Relaxed structures: Im-3m Li(111) on R-3c Ga2O3(0001)

1 cell of Li(111) on 1 of Ga2O3(0001), with [01-1] along [1-210]; the film is strained by +1.5% and +1.5% in the plane and −0.5% along its normal. The learned potential PET-MAD placed the film on the substrate, for up to three pairs of terminations. DFT then relaxed up to 6 Å on each side of the interface, with the rest of the substrate held and the rest of the film rigid, and the same atoms of each slab alone.

The interface (Ga16Li12O24), relaxed in r2SCAN+rVV10:
52
Lattice="4.9855 0 0 -2.4927 4.3175 0 0 0 40.96" pbc="T T F"
Ga 0 2.878 6.652
O 1.554 0.06 6.787
O 4.155 1.317 6.787
O 1.766 2.94 6.786
Ga 2.492 1.438 7.676
Ga 4.985 0 8.029
O 3.268 0.106 9.026
O 0.952 1.434 9.027
O 3.258 2.776 9.025
Ga -0.001 2.879 9.882
Ga 2.493 1.44 10.445
O -0.756 1.568 11.276
O 1.513 2.878 11.276
O -0.756 4.188 11.276
Ga 0 0 12.101
Ga 0 2.878 12.689
O 3.473 0 13.513
O 0.756 1.31 13.513
O -1.736 3.008 13.513
Ga 2.493 1.439 14.337
Ga 0 0 14.926
O 1.736 0.129 15.75
O 4.005 1.439 15.75
O 1.736 2.749 15.75
Ga 0 2.878 16.574
Ga 2.493 1.439 17.163
O 0.754 1.57 17.98
O -1.51 2.879 17.98
O 0.756 4.185 17.98
Ga 4.985 0 18.759
Ga 0 2.877 19.418
O 1.538 0.022 20.216
O 4.196 1.32 20.217
O 1.743 2.974 20.217
Ga 2.49 1.439 21.188
Ga -2.49 4.316 21.487
O 3.351 0.114 22.526
O 0.914 1.352 22.533
O 3.204 2.846 22.531
Ga -0.016 2.883 23.366
Li 2.521 1.419 23.678
Li 4.9 0.025 23.877
Li 0.929 2.262 25.816
Li -1.253 3.518 26.31
Li 3.763 0.625 27.223
Li 1.45 1.938 28.477
Li -0.998 3.349 29.371
Li 3.987 0.477 30.239
Li 1.492 1.919 31.361
Li -1.002 3.358 32.399
Li 3.979 0.485 33.048
Li 1.486 1.925 34.344

The strained slab of Im-3m Li(111) alone (Li12), relaxed in r2SCAN+rVV10:
12
Lattice="4.9855 0 0 -2.4927 4.3175 0 0 0 24" pbc="T T F"
Li -1.011 3.383 6.481
Li 3.971 0.504 7.679
Li 1.472 1.945 8.365
Li -1.03 3.383 9.477
Li 3.941 0.505 10.536
Li 1.441 1.944 11.442
Li -1.064 3.383 12.521
Li 3.921 0.51 13.389
Li 1.426 1.953 14.511
Li -1.067 3.391 15.55
Li 3.913 0.518 16.198
Li 1.421 1.958 17.495
